Relaxed structures: In0.1875Al0.8125N/GaN on GaN(0001)

Each layer is strained to the substrate's lattice, and an alloy is one quasirandom cell.

A superlattice of the two layers (Al20Ga24In4N48), relaxed in r2SCAN:
96
Lattice="6.364 0 0 -3.182 5.5114 0 0 0 30.9338" pbc="T T T"
N 3.182 1.69 0.668
N 0 1.84 0.75
N -1.461 4.675 0.665
N 1.461 4.675 0.665
Al 1.603 0.916 1.318
Al 4.761 0.916 1.318
Al 0 3.693 1.309
In 3.182 3.678 1.315
N 1.596 0.923 3.239
N 4.768 0.923 3.239
N 0 3.683 3.222
N 3.182 3.678 3.434
Al 0 1.849 3.823
Al 3.182 1.831 3.883
Al -1.575 4.601 3.864
Al 1.575 4.601 3.863
N 0 1.855 5.731
N -1.579 4.595 5.742
N 1.579 4.595 5.742
N 3.182 1.843 5.779
Al 1.584 0.909 6.307
Al 4.78 0.909 6.307
Al 0 3.696 6.34
Al 3.182 3.705 6.332
N 1.575 0.781 8.156
N 4.79 0.781 8.156
N 0 3.806 8.237
N 3.182 3.822 8.267
In 3.182 1.824 8.943
Al -1.573 4.613 8.887
Al 1.573 4.613 8.887
In 0 1.841 8.996
N -1.461 4.677 10.82
N 1.462 4.677 10.82
N 3.182 1.694 11.073
N 0 1.836 11.151
Al 1.603 0.888 11.625
Al 4.761 0.889 11.625
Al 0 3.716 11.565
In 3.182 3.72 11.582
N 1.593 0.887 13.531
N 4.771 0.887 13.531
N 0 3.69 13.496
N 3.182 3.67 13.71
Al 0 1.83 14.079
Al 3.182 1.805 14.138
Al -1.576 4.588 14.166
Al 1.576 4.588 14.166
N 0 1.832 15.993
N 3.182 1.815 16.03
N -1.579 4.587 16.047
N 1.579 4.587 16.047
Ga 1.586 0.914 16.68
Ga 4.778 0.914 16.68
Ga 0 3.658 16.691
Ga 3.182 3.661 16.664
N 1.588 0.914 18.638
N 4.776 0.914 18.638
N 0 3.664 18.645
N 3.182 3.666 18.63
Ga 0 1.83 19.283
Ga 3.182 1.832 19.272
Ga -1.594 4.586 19.271
Ga 1.594 4.586 19.271
N 0 1.833 21.24
N 3.182 1.834 21.232
N -1.592 4.589 21.232
N 1.592 4.589 21.232
Ga 1.593 0.914 21.871
Ga 4.771 0.914 21.872
Ga 0 3.673 21.87
Ga 3.182 3.671 21.87
N 1.593 0.917 23.832
N 4.771 0.917 23.832
N 0 3.676 23.831
N 3.182 3.674 23.831
Ga 0 1.837 24.46
Ga 3.182 1.838 24.471
Ga -1.592 4.591 24.471
Ga 1.592 4.591 24.471
N 0 1.839 26.414
N 3.182 1.842 26.432
N -1.594 4.593 26.433
N 1.594 4.593 26.433
Ga 1.585 0.924 27.057
Ga 4.779 0.924 27.057
Ga 0 3.67 27.058
Ga 3.182 3.676 27.083
N 1.58 0.928 29.011
N 4.784 0.928 29.011
N 0 3.667 29.013
N 3.182 3.678 29.058
Ga 0 1.84 29.689
Ga 3.182 1.816 29.653
Ga -1.57 4.61 29.652
Ga 1.57 4.61 29.652
